Relaxed surfaces of BCdKSe3 (Cc)

Miller indices refer to the conventional cell with roughly a = 6.7 Å, b = 11.7 Å, c = 8.9 Å, beta = 114.6°. A slab's termination, or an adsorbate's site, needn't be the most stable one. Unless it was free, the lattice is the bulk crystal's, which may come from another functional.

A (001) slab (4 B, 4 Cd, 4 K and 12 Se atoms), relaxed in r2SCAN+rVV10 with the first 9 atoms held:
24
Lattice="6.6767 0 0 3.2655 5.8236 0 0 0 30.3421" pbc="T T F"
B 5.025 4.625 12.585
Se 4.072 3.001 13.004
Se 0.825 0.474 13.168
K 7.992 3.483 14.582
Se 3.607 0.499 15.76
Cd 0.997 0.117 15.989
B 4.413 2.06 16.575
Se 6.295 2.096 16.994
Se 3.411 3.693 17.157
Se 1.508 0.254 8.056
Se 8.772 4.091 8.188
B 9.592 5.796 8.54
Cd 6.223 4.053 8.73
Se 5.262 1.548 9.239
K 2.08 2.025 10.547
Se 6.77 4.607 11.723
Cd 5.188 0.91 11.819
K 7.256 4.727 18.595
Se 1.989 1.308 19.768
Cd 3.719 3.386 19.834
B 6.944 1.318 20.672
Se 5.953 2.939 21.219
Se 9.389 5.434 21.183
K 3.181 0.089 22.379

A (11-2) slab (6 B, 6 Cd, 6 K and 18 Se atoms), relaxed in r2SCAN+rVV10 with the first 14 atoms held:
36
Lattice="6.6767 0 0 -1.7792 11.5578 0 0 0 27.6601" pbc="T T F"
K 2.912 0.826 11.839
Cd 4.001 8.682 11.801
Se 1.624 9.231 12.892
Se -1.066 7.012 13.078
Se 0.817 2.756 13.556
B 0.69 7.619 13.626
K 3.681 4.488 13.859
B 6.492 1.173 14.262
Se 4.609 1.488 14.54
Se -1.159 11.039 14.75
Se 1.642 6.733 15.05
Cd 1.451 10.921 15.179
Cd 0.59 4.469 15.821
K 4.399 8.171 15.859
Se 0.238 2.104 8.815
Se 2.509 11.522 8.84
Cd 2.847 2.092 8.927
B 6.075 0.419 9.524
Se 4.011 7.19 9.539
K 0.664 8.666 9.523
B 3.103 5.626 10.226
Se 3.968 3.831 10.579
Se 1.24 5.799 10.647
Se -1.482 10.909 10.838
Cd -0.055 3.622 11.104
Se 4.821 5.048 16.721
Se 2.162 2.99 17.453
Se 2.251 10.093 17.531
K 0.014 0.392 17.813
B 3.76 3.976 18.027
B 1.212 8.659 18.392
Se -0.713 8.921 18.625
Cd 4.637 6.716 18.984
Se 2.034 7.112 19.202
Se 4.307 4.104 19.904
K 0.96 4.309 20.156

A (021) slab (6 B, 6 Cd, 6 K and 18 Se atoms), relaxed in r2SCAN+rVV10 with the first 14 atoms held:
36
Lattice="6.7491 0 0 -0.4338 9.842 0 0 0 29.5074" pbc="T T F"
K 3.541 9.836 12.385
Cd 1.439 3.228 12.451
Se 5.784 2.524 13.193
Se 0.525 9.157 13.455
B 4.864 3.825 14.279
Se 2.949 3.376 14.652
K 2.071 6.584 14.697
Se 5.804 5.355 15.005
B 6.334 9.365 15.136
Se 4.419 8.869 15.445
Cd 3.343 1.07 16.278
Se 0.939 0.144 16.713
K 0.601 3.366 17.056
Cd 4.814 6.6 17.122
Se 1.711 8.898 8.307
Se 3.719 5.726 8.686
Cd 4.188 8.305 8.831
B 1.442 0.307 9.571
K 5.56 3.224 9.708
Se 6.27 0.031 10.097
Se 2.371 1.863 10.303
B 2.947 5.984 10.443
Se 1.048 5.431 10.821
Cd 6.325 7.481 11.63
Se 3.852 6.674 12.014
Se 2.404 5.915 17.942
Se 4.345 2.664 18.256
B 1.489 7.249 19.013
Se 6.273 6.678 19.387
K 5.942 0.056 19.559
B 3.311 2.834 19.916
Se 2.108 8.792 19.906
Se 1.418 2.364 20.104
Cd 6.315 4.143 20.142
K 3.45 6.306 21.26
Se 4.294 3.297 21.548
